Relaxed structures: Pm-3m RuAl(100) on I-43m Ca4Al6O13(100)

9 cells of RuAl(100) on 1 of Ca4Al6O13(100), with [001] along [001]; the film is strained by −1.7% and −1.7% in the plane and +1.9% along its normal. The learned potential PET-MAD placed the film on the substrate, for up to three pairs of terminations. DFT then relaxed up to 6 Å on each side of the interface, with the rest of the substrate held and the rest of the film rigid, and the same atoms of each slab alone.

The interface (66 Al, 20 Ca, 65 O and 36 Ru atoms), relaxed in r2SCAN+rVV10:
187
Lattice="8.7841 0 0 0 8.7841 0 0 0 48" pbc="T T F"
O 0.798 2.04 6.795
Ca 3.032 1.887 6.872
Al 0.293 3.564 7.365
O 1.289 4.854 7.797
O 4.991 1.2 7.892
Ca 7.353 1.173 7.994
O 7.483 3.464 7.954
O 5.714 5.687 8.454
O 3.197 3.094 8.619
Al 2.229 4.425 9.2
Al 6.621 4.373 9.174
Al 4.478 2.107 9.311
Al 4.611 6.43 9.467
O 8.444 0.33 9.643
O 3.149 5.717 9.968
O 5.654 3.172 10.052
O 7.582 5.138 10.432
O 3.624 1.178 10.533
O 1.282 3.696 10.497
Ca 1.317 1.418 10.642
O 5.221 7.58 10.555
Ca 7.533 7.421 10.661
Al 0.001 4.402 11.455
Al 4.389 8.777 11.546
Ca 5.776 3.036 12.314
Ca 2.992 5.713 12.319
O 0.766 5.644 12.433
O 5.582 0.815 12.518
O 8.02 3.184 12.456
O 3.183 7.943 12.501
O 1.229 1.229 12.903
O 7.555 7.555 12.903
Al 2.196 0 13.69
Al 6.588 0 13.69
Al 0 2.196 13.69
O 4.392 4.392 13.69
Al 0 6.588 13.69
O 7.555 1.229 14.477
O 1.229 7.555 14.477
O 3.163 0.787 14.919
O 0.787 3.163 14.919
O 7.997 5.621 14.919
O 5.621 7.997 14.919
Ca 3.043 3.043 15.04
Ca 5.742 5.742 15.04
Al 4.392 0 15.886
Al 0 4.392 15.886
Ca 7.434 1.349 16.733
Ca 1.349 7.434 16.733
O 5.179 1.229 16.853
O 7.555 3.605 16.853
O 1.229 5.179 16.853
O 3.605 7.555 16.853
O 3.163 3.163 17.295
O 5.621 5.621 17.295
O 0 0 18.082
Al 4.392 2.196 18.082
Al 2.196 4.392 18.082
Al 6.588 4.392 18.082
Al 4.392 6.588 18.082
O 5.621 3.163 18.869
O 3.163 5.621 18.869
O 3.605 1.229 19.312
O 1.229 3.605 19.312
O 7.555 5.179 19.312
O 5.179 7.555 19.312
Ca 1.349 1.349 19.432
Ca 7.434 7.434 19.432
Al 4.392 0 20.278
Al 0 4.392 20.278
Ca 5.742 3.043 21.125
Ca 3.043 5.742 21.125
O 5.621 0.787 21.245
O 7.997 3.163 21.245
O 0.787 5.621 21.245
O 3.163 7.997 21.245
O 1.229 1.229 21.687
O 7.555 7.555 21.687
Al 2.196 0 22.474
Al 6.588 0 22.474
Al 0 2.196 22.474
O 4.392 4.392 22.474
Al 0 6.588 22.474
O 7.555 1.229 23.261
O 1.229 7.555 23.261
O 0.845 3.22 23.601
O 3.202 0.761 23.699
Ca 5.838 5.726 23.731
O 5.589 7.944 23.663
O 8.065 5.661 23.762
Ca 3.025 3.003 23.868
Al 0.149 4.417 24.643
Al 4.327 8.626 24.666
O 1.471 5.148 25.544
Ca 1.156 7.452 25.47
Ca 7.305 1.405 25.633
O 3.484 7.359 25.574
O 7.754 3.69 25.677
O 5.032 0.791 25.924
O 5.77 5.689 26.057
O 2.935 2.824 26.171
O 0.246 0.359 26.452
Al 4.251 6.241 26.586
Al 6.667 4.37 26.831
Al 2.153 4.256 26.886
Al 4.277 1.966 26.951
O 5.625 3.027 27.124
O 3.423 5.231 27.669
Ca 1.263 1.453 27.999
O 0.938 3.743 27.969
O 7.034 4.762 28.54
O 3.603 1.813 28.597
Ca 4.825 3.835 29.038
Al 8.5 3.957 29.182
O 8.168 2.19 29.392
Ru 3.45 1.669 30.66
Ru 6.846 1.697 30.847
Ru 6.752 5.344 30.792
Ru 0.736 1.924 30.95
Ru 0.912 5.212 30.996
Ru 3.424 5.37 30.997
Ru 0.862 7.884 31.025
Ru 3.481 7.931 31.038
Ru 6.634 7.98 31.005
Al 5.155 3.507 32.081
Al 2.25 3.449 32.282
Al 8.075 3.616 32.273
Al 5.069 0.623 32.417
Al 5.158 6.495 32.435
Al 8.106 6.501 32.514
Al 2.167 0.588 32.604
Al 8.147 0.561 32.551
Al 2.175 6.54 32.69
Ru 6.589 2.115 33.795
Ru 3.707 4.946 33.834
Ru 6.59 4.973 33.827
Ru 0.742 2.134 33.915
Ru 3.697 2.11 33.862
Ru 0.749 4.95 33.915
Ru 6.589 7.947 33.926
Ru 3.703 7.941 33.974
Ru 0.731 7.933 34.062
Al 5.158 0.65 35.419
Al 2.229 0.655 35.433
Al 8.033 0.662 35.424
Al 2.232 3.543 35.433
Al 5.153 3.541 35.415
Al 8.039 3.545 35.425
Al 2.24 6.423 35.439
Al 5.15 6.437 35.414
Al 8.032 6.429 35.42
Ru 0.749 2.079 36.929
Ru 3.677 2.079 36.929
Ru 6.605 2.079 36.929
Ru 0.749 5.007 36.929
Ru 3.677 5.007 36.929
Ru 6.605 5.007 36.929
Ru 0.749 7.935 36.929
Ru 3.677 7.935 36.929
Ru 6.605 7.935 36.929
Al 2.213 0.615 38.406
Al 5.142 0.615 38.406
Al 8.069 0.615 38.406
Al 2.213 3.543 38.406
Al 5.142 3.543 38.406
Al 8.069 3.543 38.406
Al 2.213 6.471 38.406
Al 5.142 6.471 38.406
Al 8.069 6.471 38.406
Ru 0.749 2.078 39.96
Ru 3.677 2.078 39.96
Ru 6.605 2.078 39.96
Ru 0.749 5.006 39.96
Ru 3.677 5.006 39.96
Ru 6.605 5.006 39.96
Ru 0.749 7.934 39.96
Ru 3.677 7.934 39.96
Ru 6.605 7.934 39.96
Al 2.214 0.617 41.272
Al 5.142 0.617 41.272
Al 8.07 0.617 41.272
Al 2.214 3.545 41.272
Al 5.142 3.545 41.272
Al 8.07 3.545 41.272
Al 2.214 6.473 41.272
Al 5.142 6.473 41.272
Al 8.07 6.473 41.272

The strained slab of Pm-3m RuAl(100) alone (36 Al and 36 Ru atoms), relaxed in r2SCAN+rVV10:
72
Lattice="8.7841 0 0 0 8.7841 0 0 0 24" pbc="T T F"
Ru 6.684 1.983 6.854
Ru 0.817 2.206 6.861
Ru 3.753 2.176 6.902
Ru 3.813 4.925 6.861
Ru 0.787 5.057 6.9
Ru 6.648 5.171 6.87
Ru 0.889 7.851 6.875
Ru 3.683 8.019 6.86
Ru 6.689 7.954 6.913
Al 5.183 0.641 8.33
Al 8.205 0.635 8.304
Al 2.262 0.678 8.31
Al 5.277 3.56 8.329
Al 8.089 3.574 8.302
Al 2.339 6.451 8.325
Al 5.159 6.523 8.325
Al 2.276 3.591 8.351
Al 8.147 6.509 8.368
Ru 0.813 2.121 9.819
Ru 3.751 2.117 9.813
Ru 6.689 2.087 9.815
Ru 0.815 5.034 9.817
Ru 3.767 5.023 9.832
Ru 6.671 5.051 9.822
Ru 0.844 7.959 9.817
Ru 3.732 7.973 9.824
Ru 6.676 7.975 9.804
Al 5.211 0.646 11.331
Al 8.15 0.636 11.33
Al 2.284 0.657 11.333
Al 2.284 3.573 11.335
Al 5.225 3.562 11.333
Al 8.135 3.577 11.33
Al 2.289 6.491 11.333
Al 5.213 6.513 11.331
Al 8.143 6.508 11.33
Ru 0.823 2.11 12.827
Ru 3.751 2.11 12.827
Ru 6.679 2.11 12.827
Ru 0.823 5.038 12.827
Ru 3.751 5.038 12.827
Ru 6.679 5.038 12.827
Ru 0.823 7.966 12.827
Ru 3.751 7.966 12.827
Ru 6.679 7.966 12.827
Al 2.288 0.646 14.304
Al 5.215 0.646 14.304
Al 8.143 0.646 14.304
Al 2.288 3.574 14.304
Al 5.215 3.574 14.304
Al 8.143 3.574 14.304
Al 2.288 6.502 14.304
Al 5.215 6.502 14.304
Al 8.143 6.502 14.304
Ru 0.823 2.109 15.858
Ru 3.751 2.109 15.858
Ru 6.679 2.109 15.858
Ru 0.823 5.037 15.858
Ru 3.751 5.037 15.858
Ru 6.679 5.037 15.858
Ru 0.823 7.965 15.858
Ru 3.751 7.965 15.858
Ru 6.679 7.965 15.858
Al 2.288 0.648 17.17
Al 5.216 0.648 17.17
Al 8.144 0.648 17.17
Al 2.288 3.576 17.17
Al 5.216 3.576 17.17
Al 8.144 3.576 17.17
Al 2.288 6.504 17.17
Al 5.216 6.504 17.17
Al 8.144 6.504 17.17
